Relaxed structures: I41/amd YVO4(100) on I41/amd CaCrO4(100)

1 cell of YVO4(100) on 1 of CaCrO4(100), with [001] along [001]; the film is strained by +1.6% and −0.4% in the plane and +0.1% along its normal. The learned potential PET-MAD placed the film on the substrate, for up to three pairs of terminations. DFT then relaxed up to 6 Å on each side of the interface, with the rest of the substrate held and the rest of the film rigid, and the same atoms of each slab alone.

The interface (10 Ca, 10 Cr, 88 O, 12 V and 12 Y atoms), relaxed in r2SCAN+rVV10:
132
Lattice="6.2562 0 0 0 7.2173 0 0 0 51.84" pbc="T T F"
O 2.572 3.602 6.799
O 2.122 7.202 6.799
O 4.175 1.289 7.973
O 0.521 2.297 7.976
Cr 1.538 3.598 8.029
O 0.517 4.896 7.986
O 4.177 5.907 7.99
Cr 3.156 7.206 8.028
Ca 4.638 3.598 8.149
Ca 0.053 7.207 8.148
O 2.506 3.594 9.369
O 2.188 7.212 9.368
O 5.704 0.003 10.377
O 5.249 3.6 10.377
O 3.702 1.297 11.68
O 0.99 2.306 11.687
Ca 3.116 3.607 11.656
Cr 6.25 3.605 11.678
O 0.987 4.906 11.677
O 3.708 5.914 11.677
Ca 1.578 7.215 11.654
Cr 4.701 7.216 11.676
O 5.702 0 12.97
O 5.247 3.609 12.97
O 2.119 0 13.96
O 2.574 3.609 13.96
Ca 0 0 15.27
Cr 3.128 0 15.27
O 4.138 1.309 15.27
O 0.554 2.299 15.27
Cr 1.564 3.609 15.27
Ca 4.692 3.609 15.27
O 0.554 4.918 15.27
O 4.138 5.908 15.27
O 2.119 0 16.579
O 2.574 3.609 16.579
O 5.702 0 17.569
O 5.247 3.609 17.569
Ca 1.56 0.002 18.865
Cr 4.694 0.001 18.863
O 3.696 1.302 18.864
O 0.997 2.311 18.867
Ca 3.132 3.61 18.865
Cr 6.254 3.611 18.863
O 0.997 4.91 18.862
O 3.695 5.919 18.864
O 5.689 0.002 20.165
O 5.259 3.613 20.165
O 2.124 0.008 21.163
O 2.567 3.621 21.163
O 4.123 1.31 22.441
O 0.569 2.321 22.444
O 0.568 4.919 22.447
Ca 0 0.011 22.472
Cr 3.132 0.011 22.451
Cr 1.559 3.62 22.451
Ca 4.691 3.62 22.472
O 4.123 5.93 22.45
O 2.14 0.015 23.766
O 2.552 3.619 23.766
O 5.799 0.018 24.735
O 5.149 3.624 24.735
Y 1.553 0.018 26.041
V 4.688 0.017 26.018
O 3.599 1.34 26.014
O 1.092 2.303 26.016
V 0.003 3.626 26.019
Y 3.138 3.626 26.041
O 1.092 4.949 26.012
O 3.6 5.912 26.014
O 5.777 0.018 27.341
O 5.171 3.627 27.341
O 2.041 0.019 28.267
O 2.65 3.628 28.267
Y 0.008 0.02 29.57
V 3.137 0.019 29.579
O 4.215 1.341 29.582
O 0.477 2.307 29.583
V 1.554 3.629 29.579
Y 4.683 3.629 29.57
O 0.476 4.95 29.581
O 4.216 5.916 29.581
O 2.033 0.016 30.883
O 2.659 3.632 30.883
O 5.787 0.021 31.811
O 5.16 3.629 31.811
Y 1.556 0.019 33.124
V 4.686 0.021 33.124
O 3.582 1.321 33.124
O 1.105 2.326 33.122
V 0.005 3.628 33.124
Y 3.135 3.628 33.124
O 1.104 4.932 33.127
O 3.591 5.934 33.124
O 5.787 0.023 34.438
O 5.16 3.625 34.438
O 2.032 0.02 35.367
O 2.659 3.63 35.366
Y 0.007 0.02 36.68
V 3.134 0.019 36.68
O 4.232 1.323 36.682
O 0.463 2.326 36.68
V 1.558 3.63 36.68
Y 4.684 3.628 36.68
O 0.454 4.929 36.68
O 4.233 5.934 36.677
O 2.033 0.016 37.993
O 2.659 3.632 37.994
O 5.787 0.021 38.922
O 5.16 3.629 38.922
Y 1.568 0.02 40.246
V 4.686 0.02 40.222
O 3.606 1.337 40.216
O 1.085 2.309 40.213
V 0.008 3.629 40.221
Y 3.126 3.628 40.244
O 1.085 4.948 40.218
O 3.611 5.917 40.217
O 5.792 0.022 41.533
O 5.158 3.624 41.532
O 2.065 0.019 42.466
O 2.631 3.624 42.465
Y 0.048 0.016 43.706
Y 4.647 3.626 43.707
V 3.129 0.018 43.843
V 1.566 3.625 43.841
O 4.261 1.329 43.895
O 0.437 2.314 43.892
O 0.434 4.935 43.892
O 4.262 5.924 43.892
O 1.966 0.014 45.028
O 2.728 3.629 45.027

The strained slab of I41/amd YVO4(100) alone (48 O, 12 V and 12 Y atoms), relaxed in r2SCAN+rVV10:
72
Lattice="6.2562 0 0 0 7.2173 0 0 0 33.6" pbc="T T F"
O 5.854 0.025 6.673
O 5.096 3.632 6.673
O 3.566 1.339 7.815
O 1.127 2.318 7.815
O 1.127 4.948 7.814
O 3.566 5.926 7.814
V 4.696 0.024 7.863
V 6.254 3.633 7.863
Y 1.52 0.024 7.99
Y 3.173 3.632 7.99
O 5.752 0.024 9.24
O 5.197 3.633 9.24
O 2.029 0.023 10.168
O 2.664 3.632 10.168
V 3.134 0.023 11.479
Y 6.253 0.023 11.461
O 4.209 1.346 11.486
O 0.483 2.31 11.486
V 1.558 3.632 11.479
Y 4.695 3.632 11.461
O 0.482 4.954 11.484
O 4.21 5.918 11.484
O 2.033 0.019 12.78
O 2.659 3.635 12.781
O 5.787 0.025 13.709
O 5.16 3.632 13.709
Y 1.556 0.023 15.022
V 4.686 0.025 15.022
O 3.582 1.324 15.023
O 1.105 2.329 15.02
V 0.005 3.631 15.023
Y 3.135 3.632 15.022
O 1.104 4.935 15.025
O 3.591 5.938 15.022
O 5.787 0.027 16.336
O 5.161 3.628 16.336
O 2.032 0.024 17.265
O 2.659 3.633 17.264
Y 0.007 0.023 18.578
V 3.134 0.023 18.578
O 4.232 1.326 18.58
O 0.463 2.329 18.578
V 1.558 3.634 18.578
Y 4.684 3.631 18.578
O 0.454 4.933 18.578
O 4.233 5.938 18.575
O 2.033 0.019 19.891
O 2.659 3.635 19.892
O 5.787 0.025 20.82
O 5.16 3.632 20.82
Y 1.568 0.024 22.144
V 4.686 0.023 22.12
O 3.606 1.341 22.114
O 1.085 2.313 22.111
V 0.008 3.632 22.119
Y 3.126 3.631 22.142
O 1.085 4.952 22.115
O 3.611 5.921 22.114
O 5.792 0.025 23.431
O 5.158 3.627 23.43
O 2.065 0.022 24.364
O 2.631 3.627 24.363
Y 0.048 0.019 25.604
Y 4.647 3.629 25.605
V 3.129 0.022 25.741
V 1.567 3.629 25.739
O 4.261 1.333 25.793
O 0.437 2.318 25.79
O 0.434 4.939 25.789
O 4.262 5.928 25.79
O 1.966 0.018 26.926
O 2.728 3.633 26.925
